Relaxed crystal structures

Dy2Pd2In (P4/mbm), relaxed in PBE:
{"group": "P4/mbm", "cell": {"a": 7.738, "c": 3.715}, "sites": [["Dy", "4h", 0.173, 0.673, 0.5], ["Pd", "4g", 0.3717, 0.8717, 0], ["In", "2a", 0, 0, 0]]}

Dy2MgPd2 (P4/mbm), relaxed in PBE:
{"group": "P4/mbm", "cell": {"a": 7.637, "c": 3.841}, "sites": [["Dy", "4h", 0.1683, 0.6683, 0.5], ["Pd", "4g", 0.3675, 0.8675, 0], ["Mg", "2a", 0, 0, 0]]}

Dy5Pd2Bi (I4/mcm), relaxed in PBE:
{"group": "I4/mcm", "cell": {"a": 7.842, "c": 13.693}, "sites": [["Dy", "4c", 0, 0, 0], ["Dy", "16l", 0.1549, 0.6549, 0.14], ["Pd", "8h", 0.3638, 0.8638, 0], ["Bi", "4a", 0, 0, 0.25]]}

Dy2Pt2In (P4/mbm), relaxed in PBE:
{"group": "P4/mbm", "cell": {"a": 7.784, "c": 3.672}, "sites": [["Dy", "4h", 0.1695, 0.6695, 0.5], ["Pt", "4g", 0.3697, 0.8697, 0], ["In", "2a", 0, 0, 0]]}

Dy2Ir2In (P4/mbm), relaxed in PBE:
{"group": "P4/mbm", "cell": {"a": 7.434, "c": 3.919}, "sites": [["Dy", "4h", 0.1736, 0.6736, 0.5], ["Ir", "4g", 0.3734, 0.8734, 0], ["In", "2a", 0, 0, 0]]}

DyPt4In (F-43m), relaxed in PBE:
{"group": "F-43m", "cell": {"a": 7.641}, "sites": [["Dy", "4a", 0, 0, 0], ["In", "4c", 0.25, 0.25, 0.25], ["Pt", "16e", 0.6247, 0.6247, 0.6247]]}

NaDyPt4 (F-43m), relaxed in PBE:
{"group": "F-43m", "cell": {"a": 7.622}, "sites": [["Dy", "4a", 0, 0, 0], ["Na", "4c", 0.25, 0.25, 0.25], ["Pt", "16e", 0.6247, 0.6247, 0.6247]]}

KDyPt4 (F-43m), relaxed in PBE:
{"group": "F-43m", "cell": {"a": 7.74}, "sites": [["Dy", "4a", 0, 0, 0], ["K", "4c", 0.25, 0.25, 0.25], ["Pt", "16e", 0.6251, 0.6251, 0.6251]]}

DyIr4B4 (P42/n), relaxed in PBE:
{"group": "P4_2/n", "origin": 2, "cell": {"a": 7.629, "c": 3.981}, "sites": [["Dy", "2b", 0.25, 0.25, 0.75], ["Ir", "8g", 0.5897, 0.1407, 0.1371], ["B", "8g", 0.5925, 0.0276, 0.6386]]}

DyIr2B2 (Fddd), relaxed in PBE:
{"group": "Fddd", "origin": 2, "cell": {"a": 5.784, "b": 9.307, "c": 10.921}, "sites": [["Dy", "8a", 0.125, 0.125, 0.125], ["Ir", "16g", 0.125, 0.125, 0.498], ["B", "16f", 0.125, 0.4443, 0.125]]}

Dy2MgSn2 (P4/mbm), relaxed in PBE:
{"group": "P4/mbm", "cell": {"a": 7.678, "c": 4.494}, "sites": [["Dy", "4h", 0.1737, 0.6737, 0.5], ["Sn", "4g", 0.3681, 0.8681, 0], ["Mg", "2a", 0, 0, 0]]}

DyIr4Ge2 (P42/mnm), relaxed in PBE:
{"group": "P4_2/mnm", "cell": {"a": 7.713, "c": 3.939}, "sites": [["Dy", "2b", 0, 0, 0.5], ["Ir", "8i", 0.0765, 0.3406, 0], ["Ge", "4g", 0.2266, 0.7734, 0]]}

DyOs4B4 (P42/n), relaxed in PBE:
{"group": "P4_2/n", "origin": 2, "cell": {"a": 7.544, "c": 4.015}, "sites": [["Dy", "2b", 0.25, 0.25, 0.75], ["Os", "8g", 0.6039, 0.1419, 0.134], ["B", "8g", 0.5863, 0.031, 0.6364]]}

Dy2Rh2Sn (P4/mbm), relaxed in PBE:
{"group": "P4/mbm", "cell": {"a": 7.449, "c": 3.819}, "sites": [["Dy", "4h", 0.1706, 0.6706, 0.5], ["Rh", "4g", 0.3667, 0.8667, 0], ["Sn", "2a", 0, 0, 0]]}

Na2Pt (P6/mmm), relaxed in PBE:
{"group": "P6/mmm", "cell": {"a": 4.889, "c": 2.809}, "sites": [["Pt", "1a", 0, 0, 0], ["Na", "2d", "1/3", "2/3", 0.5]]}

Na2Pt (I4/mcm), relaxed in PBE:
{"group": "I4/mcm", "cell": {"a": 7.25, "c": 5.385}, "sites": [["Pt", "4a", 0, 0, 0.25], ["Na", "8h", 0.1766, 0.6766, 0]]}
